Relaxed structures: P21/m Ta2Se3(10-1) on Fm-3m Rb2Te(110)

3 cells of Ta2Se3(10-1) on 2 of Rb2Te(110), with [1-11] along [1-1-2]; the film is strained by +1.5% and −1.1% in the plane and +0.2% along its normal. The learned potential PET-MAD placed the film on the substrate, for up to three pairs of terminations. DFT then relaxed up to 6 Å on each side of the interface, with the rest of the substrate held and the rest of the film rigid, and the same atoms of each slab alone.

The interface (24 Rb, 36 Se, 24 Ta and 12 Te atoms), relaxed in r2SCAN+rVV10:
96
Lattice="6.0023 8.4885 0 -6.0023 8.4885 0 0 0 40.32" pbc="T T F"
Rb -0.005 2.265 6.526
Rb -0.007 6.221 6.527
Rb -0.005 10.753 6.526
Rb -0.007 14.709 6.527
Te 2.992 4.243 6.656
Te 2.992 12.732 6.656
Te -0.008 8.488 9.423
Te 5.994 8.488 9.423
Rb -3.003 6.378 9.546
Rb 2.999 6.378 9.546
Rb -3.005 10.596 9.549
Rb 2.998 10.596 9.549
Rb 0 2.122 12.501
Te -3.001 4.244 12.501
Te 3.001 4.244 12.501
Rb 0 6.366 12.501
Rb 0 10.611 12.501
Rb 0 14.855 12.501
Te 0 0 15.502
Rb -3.001 6.366 15.502
Rb 3.001 6.366 15.502
Te 0 8.489 15.502
Rb -3.001 10.611 15.502
Rb 3.001 10.611 15.502
Rb 0.022 10.731 18.327
Rb 0.022 6.294 18.355
Te -2.976 4.257 18.547
Te -2.959 12.766 18.453
Rb 0.027 2.148 18.608
Rb 0.078 14.911 18.588
Te 0.052 8.56 21.079
Rb 3.107 6.64 21.177
Rb -2.83 6.518 21.427
Rb -2.934 10.654 21.466
Rb 2.874 10.641 21.614
Te -5.887 8.63 21.745
Se -1.526 11.794 24.243
Se 0.88 2.884 24.297
Se 2.473 6.003 24.301
Se -3.063 8.503 24.34
Se -1.109 5.671 24.438
Se 0.512 8.929 24.497
Se 3.878 9.194 24.694
Se 1.909 12.079 24.709
Se -0.109 14.834 24.711
Ta -5.63 8.822 25.048
Ta -1.596 3.171 25.23
Ta -3.623 6.062 25.25
Ta -3.064 10.677 25.953
Ta 1.038 4.879 26.051
Ta 2.135 7.705 26.143
Ta -1.171 7.942 26.05
Ta -0.122 10.853 26.129
Ta -2.008 13.5 26.174
Ta 4.563 9.648 27.18
Ta 2.569 12.52 27.237
Ta 0.563 15.357 27.196
Se -4.929 9.341 27.504
Se -0.924 3.642 27.618
Se -2.938 6.526 27.641
Se 0.413 6.742 27.707
Se 2.458 3.876 27.85
Se -1.597 9.668 27.815
Se 3.985 7.128 27.936
Se 1.986 9.974 27.896
Se -0.015 12.813 27.956
Se 4.676 9.763 30.286
Se 2.676 12.593 30.286
Se 0.675 15.422 30.286
Se 0.183 4.465 30.402
Se -1.818 7.295 30.402
Se -3.818 10.124 30.402
Se 1.53 7.536 30.587
Se -0.47 10.365 30.587
Se -2.471 13.195 30.587
Ta 4.076 7.214 30.929
Ta 2.075 10.043 30.929
Ta 0.075 12.873 30.929
Ta -1.364 3.368 32.073
Ta -3.365 6.198 32.073
Ta -5.365 9.027 32.073
Ta 1.646 3.379 32.174
Ta -0.355 6.208 32.174
Ta -2.355 9.038 32.174
Ta 2.223 8.033 32.941
Ta 0.223 10.862 32.941
Ta -1.778 13.692 32.941
Se 4.699 7.661 33.479
Se 2.699 10.491 33.479
Se 0.698 13.32 33.479
Se 1.731 5.559 33.763
Se -0.269 8.388 33.763
Se -2.27 11.218 33.763
Se 0.112 2.291 33.883
Se -1.889 5.12 33.883
Se -3.889 7.95 33.883

The strained slab of P21/m Ta2Se3(10-1) alone (36 Se and 24 Ta atoms), relaxed in r2SCAN+rVV10:
60
Lattice="6.0023 8.4885 0 -6.0023 8.4885 0 0 0 23.04" pbc="T T F"
Se -1.098 5.678 6.744
Se 2.462 6.131 6.669
Se 0.522 8.864 6.663
Se 0.938 2.872 6.804
Se -3.072 8.51 6.814
Se -1.44 11.792 6.899
Se 1.954 12.036 7.129
Se -0.072 14.919 7.144
Se 3.948 9.239 7.155
Ta -1.563 3.21 7.658
Ta -3.592 6.022 7.655
Ta -5.566 8.894 7.668
Ta 0.945 5.077 8.416
Ta -0.975 7.792 8.414
Ta 0.158 10.535 8.537
Ta -3.06 10.655 8.455
Ta -2.088 13.717 8.544
Ta 2.021 7.879 8.581
Ta 4.617 9.714 9.668
Ta 2.593 12.51 9.651
Ta 0.591 15.358 9.663
Se -2.899 6.509 10.04
Se -0.895 3.711 10.054
Se -4.886 9.354 10.066
Se 2.445 3.973 10.175
Se 0.455 6.771 10.249
Se -1.52 9.579 10.171
Se 0.001 12.815 10.313
Se 4.002 7.167 10.368
Se 2.011 9.973 10.362
Se 4.693 9.773 12.716
Se 2.693 12.602 12.716
Se 0.692 15.432 12.716
Se 0.2 4.474 12.832
Se -1.801 7.304 12.832
Se -3.801 10.133 12.832
Se 1.548 7.545 13.017
Se -0.453 10.374 13.017
Se -2.454 13.204 13.017
Ta 4.093 7.223 13.359
Ta 2.092 10.053 13.359
Ta 0.092 12.882 13.359
Ta -1.346 3.378 14.502
Ta -3.347 6.207 14.502
Ta -5.348 9.037 14.502
Ta 1.663 3.388 14.604
Ta -0.337 6.218 14.604
Ta -2.338 9.047 14.604
Ta 2.241 8.042 15.371
Ta 0.24 10.871 15.371
Ta -1.761 13.701 15.371
Se 4.717 7.671 15.909
Se 2.716 10.5 15.909
Se 0.715 13.33 15.909
Se 1.749 5.568 16.193
Se -0.252 8.398 16.193
Se -2.253 11.227 16.193
Se 0.129 2.3 16.313
Se -1.872 5.129 16.313
Se -3.872 7.959 16.313
